Relaxed structures: Zr3TiP2Se4

In Zr3TiP2Se4, every Se atom was replaced by S or Te. Each began in the structure of Zr3TiP2Se4, and the atoms and the lattice relaxed within its symmetry.

Zr3TiP2Se4 (Pm), relaxed in vdW-DF2 (VASP):
{"group": "Pm", "cell": {"a": 6.595, "b": 3.811, "c": 9.758, "beta": 103.01}, "sites": [["P", "1a", 0.0036, 0, 0.9938], ["P", "1b", 0.493, 0.5, 0.9959], ["Se", "1a", 0.2117, 0, 0.6768], ["Se", "1a", 0.78, 0, 0.3327], ["Se", "1b", 0.2763, 0.5, 0.3354], ["Se", "1b", 0.7359, 0.5, 0.6682], ["Ti", "1b", 0.1165, 0.5, 0.8447], ["Zr", "1a", 0.387, 0, 0.163], ["Zr", "1a", 0.6098, 0, 0.8323], ["Zr", "1b", 0.886, 0.5, 0.1573]]}

Zr3TiP2Se4 (Pm), relaxed in HSE06+D3(BJ) (our DFT code):
{"group": "Pm", "cell": {"a": 6.261, "b": 3.614, "c": 9.113, "beta": 103.28}, "sites": [["P", "1a", 0.0051, 0, 0.9917], ["P", "1b", 0.4905, 0.5, 0.9951], ["Se", "1a", 0.2039, 0, 0.6615], ["Se", "1a", 0.7872, 0, 0.3489], ["Se", "1b", 0.2811, 0.5, 0.3529], ["Se", "1b", 0.7332, 0.5, 0.6524], ["Ti", "1b", 0.1126, 0.5, 0.8368], ["Zr", "1a", 0.39, 0, 0.1704], ["Zr", "1a", 0.6089, 0, 0.8277], ["Zr", "1b", 0.8875, 0.5, 0.1625]]}

Zr3TiP2Se4 (Pm), relaxed in rev-vdW-DF2 (CP2K):
{"group": "Pm", "cell": {"a": 6.379, "b": 3.685, "c": 9.416, "beta": 103.08}, "sites": [["P", "1a", 0.0041, 0, 0.9928], ["P", "1b", 0.492, 0.5, 0.9956], ["Se", "1a", 0.2076, 0, 0.6688], ["Se", "1a", 0.7838, 0, 0.341], ["Se", "1b", 0.279, 0.5, 0.3441], ["Se", "1b", 0.7341, 0.5, 0.6602], ["Ti", "1b", 0.1144, 0.5, 0.8416], ["Zr", "1a", 0.3883, 0, 0.1652], ["Zr", "1a", 0.6099, 0, 0.8319], ["Zr", "1b", 0.8866, 0.5, 0.1588]]}

Zr3TiP2S4 (Pm), relaxed in rVV10 (our DFT code):
{"group": "Pm", "cell": {"a": 6.341, "b": 3.666, "c": 9.103, "beta": 103.52}, "sites": [["P", "1a", 0.0042, 0, 0.9928], ["P", "1b", 0.4918, 0.5, 0.9952], ["S", "1a", 0.2067, 0, 0.6705], ["S", "1a", 0.7846, 0, 0.3405], ["S", "1b", 0.2789, 0.5, 0.3435], ["S", "1b", 0.7351, 0.5, 0.661], ["Ti", "1b", 0.111, 0.5, 0.8302], ["Zr", "1a", 0.3936, 0, 0.1793], ["Zr", "1a", 0.6038, 0, 0.8161], ["Zr", "1b", 0.8903, 0.5, 0.171]]}

Zr3TiP2S4 (Pm), relaxed in vdW-DF2 (VASP):
{"group": "Pm", "cell": {"a": 6.468, "b": 3.74, "c": 9.359, "beta": 103.37}, "sites": [["P", "1a", 0.0035, 0, 0.9939], ["P", "1b", 0.4932, 0.5, 0.9956], ["S", "1a", 0.2111, 0, 0.6781], ["S", "1a", 0.7807, 0, 0.3323], ["S", "1b", 0.2764, 0.5, 0.335], ["S", "1b", 0.7361, 0.5, 0.6688], ["Ti", "1b", 0.1135, 0.5, 0.8334], ["Zr", "1a", 0.3921, 0, 0.1767], ["Zr", "1a", 0.6037, 0, 0.8167], ["Zr", "1b", 0.8896, 0.5, 0.1695]]}

Zr3TiP2S4 (Pm), relaxed in HSE06+D3(BJ) (our DFT code):
{"group": "Pm", "cell": {"a": 6.168, "b": 3.562, "c": 8.829, "beta": 103.61}, "sites": [["P", "1a", 0.0052, 0, 0.9918], ["P", "1b", 0.4901, 0.5, 0.9947], ["S", "1a", 0.2029, 0, 0.6649], ["S", "1a", 0.7878, 0, 0.3466], ["S", "1b", 0.2802, 0.5, 0.3503], ["S", "1b", 0.7356, 0.5, 0.655], ["Ti", "1b", 0.1086, 0.5, 0.8273], ["Zr", "1a", 0.3951, 0, 0.1821], ["Zr", "1a", 0.6036, 0, 0.815], ["Zr", "1b", 0.8908, 0.5, 0.1723]]}

Zr3TiP2S4 (Pm), relaxed in rev-vdW-DF2 (CP2K):
{"group": "Pm", "cell": {"a": 6.258, "b": 3.616, "c": 9.021, "beta": 103.47}, "sites": [["P", "1a", 0.0042, 0, 0.9926], ["P", "1b", 0.4916, 0.5, 0.9952], ["S", "1a", 0.2059, 0, 0.6689], ["S", "1a", 0.7852, 0, 0.342], ["S", "1b", 0.2792, 0.5, 0.345], ["S", "1b", 0.7353, 0.5, 0.6597], ["Ti", "1b", 0.1104, 0.5, 0.8294], ["Zr", "1a", 0.3937, 0, 0.1794], ["Zr", "1a", 0.6042, 0, 0.8168], ["Zr", "1b", 0.8904, 0.5, 0.1711]]}

Zr3TiP2Te4 (Pm), relaxed in rVV10 (our DFT code):
{"group": "Pm", "cell": {"a": 6.634, "b": 3.827, "c": 10.088, "beta": 102.58}, "sites": [["P", "1a", 0.0042, 0, 0.9926], ["P", "1b", 0.4921, 0.5, 0.996], ["Te", "1a", 0.2116, 0, 0.671], ["Te", "1a", 0.7808, 0, 0.3377], ["Te", "1b", 0.278, 0.5, 0.3411], ["Te", "1b", 0.7335, 0.5, 0.6633], ["Ti", "1b", 0.1208, 0.5, 0.859], ["Zr", "1a", 0.3805, 0, 0.1454], ["Zr", "1a", 0.6173, 0, 0.8525], ["Zr", "1b", 0.8811, 0.5, 0.1412]]}

Zr3TiP2Te4 (Pm), relaxed in vdW-DF2 (VASP):
{"group": "Pm", "cell": {"a": 6.793, "b": 3.921, "c": 10.52, "beta": 102.44}, "sites": [["P", "1a", 0.0038, 0, 0.9939], ["P", "1b", 0.493, 0.5, 0.9964], ["Te", "1a", 0.2155, 0, 0.6818], ["Te", "1a", 0.7771, 0, 0.3265], ["Te", "1b", 0.2751, 0.5, 0.3288], ["Te", "1b", 0.7358, 0.5, 0.6746], ["Ti", "1b", 0.1214, 0.5, 0.8624], ["Zr", "1a", 0.3794, 0, 0.141], ["Zr", "1a", 0.6182, 0, 0.8563], ["Zr", "1b", 0.8807, 0.5, 0.1383]]}

Zr3TiP2Te4 (Pm), relaxed in HSE06+D3(BJ) (our DFT code):
{"group": "Pm", "cell": {"a": 6.417, "b": 3.704, "c": 9.606, "beta": 102.71}, "sites": [["P", "1a", 0.0049, 0, 0.9914], ["P", "1b", 0.4909, 0.5, 0.9956], ["Te", "1a", 0.2081, 0, 0.6612], ["Te", "1a", 0.7844, 0, 0.3481], ["Te", "1b", 0.2811, 0.5, 0.3528], ["Te", "1b", 0.7309, 0.5, 0.653], ["Ti", "1b", 0.119, 0.5, 0.8532], ["Zr", "1a", 0.3822, 0, 0.1512], ["Zr", "1a", 0.6161, 0, 0.8476], ["Zr", "1b", 0.8823, 0.5, 0.1459]]}

Zr3TiP2Te4 (Pm), relaxed in rev-vdW-DF2 (CP2K):
{"group": "Pm", "cell": {"a": 6.578, "b": 3.795, "c": 10.103, "beta": 102.51}, "sites": [["P", "1a", 0.0041, 0, 0.9928], ["P", "1b", 0.4924, 0.5, 0.9962], ["Te", "1a", 0.2126, 0, 0.6737], ["Te", "1a", 0.7802, 0, 0.3349], ["Te", "1b", 0.2775, 0.5, 0.338], ["Te", "1b", 0.7335, 0.5, 0.6662], ["Ti", "1b", 0.1211, 0.5, 0.8604], ["Zr", "1a", 0.3803, 0, 0.1437], ["Zr", "1a", 0.6176, 0, 0.8545], ["Zr", "1b", 0.8808, 0.5, 0.1396]]}

Zr3TiP2Te4 (Pm), held on the lattice of Zr3TiP2Se4, relaxed in r2SCAN+D3(BJ) (our DFT code):
{"group": "Pm", "cell": {"a": 6.376, "b": 3.683, "c": 9.382, "beta": 103.11}, "sites": [["P", "1a", 0.0048, 0, 0.9912], ["P", "1b", 0.491, 0.5, 0.9957], ["Te", "1a", 0.2054, 0, 0.6542], ["Te", "1a", 0.7879, 0, 0.3548], ["Te", "1b", 0.2848, 0.5, 0.3603], ["Te", "1b", 0.7266, 0.5, 0.6462], ["Ti", "1b", 0.1178, 0.5, 0.8504], ["Zr", "1a", 0.3832, 0, 0.1539], ["Zr", "1a", 0.6148, 0, 0.8451], ["Zr", "1b", 0.8838, 0.5, 0.1482]]}

Zr3TiP2Te4 (Pm), held on the lattice of Zr3TiP2Se4, relaxed in rVV10 (our DFT code):
{"group": "Pm", "cell": {"a": 6.451, "b": 3.726, "c": 9.44, "beta": 103.18}, "sites": [["P", "1a", 0.0048, 0, 0.9909], ["P", "1b", 0.4909, 0.5, 0.9958], ["Te", "1a", 0.2055, 0, 0.6539], ["Te", "1a", 0.7881, 0, 0.3547], ["Te", "1b", 0.285, 0.5, 0.3608], ["Te", "1b", 0.7261, 0.5, 0.646], ["Ti", "1b", 0.1183, 0.5, 0.8517], ["Zr", "1a", 0.3827, 0, 0.153], ["Zr", "1a", 0.6151, 0, 0.8463], ["Zr", "1b", 0.8836, 0.5, 0.1469]]}

Zr3TiP2Te4 (Pm), held on the lattice of Zr3TiP2Se4, relaxed in vdW-DF2 (VASP):
{"group": "Pm", "cell": {"a": 6.595, "b": 3.811, "c": 9.759, "beta": 103.0}, "sites": [["P", "1a", 0.0044, 0, 0.992], ["P", "1b", 0.4917, 0.5, 0.996], ["Te", "1a", 0.2085, 0, 0.6609], ["Te", "1a", 0.7849, 0, 0.3475], ["Te", "1b", 0.2824, 0.5, 0.3524], ["Te", "1b", 0.7283, 0.5, 0.6533], ["Ti", "1b", 0.1189, 0.5, 0.8538], ["Zr", "1a", 0.382, 0, 0.1504], ["Zr", "1a", 0.6158, 0, 0.8482], ["Zr", "1b", 0.8831, 0.5, 0.1456]]}

Zr3TiP2Te4 (Pm), held on the lattice of Zr3TiP2Se4, relaxed in HSE06+D3(BJ) (our DFT code):
{"group": "Pm", "cell": {"a": 6.262, "b": 3.614, "c": 9.114, "beta": 103.28}, "sites": [["P", "1a", 0.0054, 0, 0.99], ["P", "1b", 0.4899, 0.5, 0.9955], ["Te", "1a", 0.2035, 0, 0.6486], ["Te", "1a", 0.7902, 0, 0.3604], ["Te", "1b", 0.2867, 0.5, 0.3673], ["Te", "1b", 0.7248, 0.5, 0.6406], ["Ti", "1b", 0.1174, 0.5, 0.848], ["Zr", "1a", 0.3836, 0, 0.1565], ["Zr", "1a", 0.6145, 0, 0.8435], ["Zr", "1b", 0.8841, 0.5, 0.1495]]}

Zr3TiP2Te4 (Pm), held on the lattice of Zr3TiP2Se4, relaxed in rev-vdW-DF2 (CP2K):
{"group": "Pm", "cell": {"a": 6.379, "b": 3.685, "c": 9.42, "beta": 103.08}, "sites": [["P", "1a", 0.0048, 0, 0.9911], ["P", "1b", 0.4911, 0.5, 0.996], ["Te", "1a", 0.2062, 0, 0.6545], ["Te", "1a", 0.7878, 0, 0.3539], ["Te", "1b", 0.2848, 0.5, 0.3598], ["Te", "1b", 0.7257, 0.5, 0.6468], ["Ti", "1b", 0.1183, 0.5, 0.852], ["Zr", "1a", 0.3827, 0, 0.1524], ["Zr", "1a", 0.6153, 0, 0.847], ["Zr", "1b", 0.8834, 0.5, 0.1464]]}
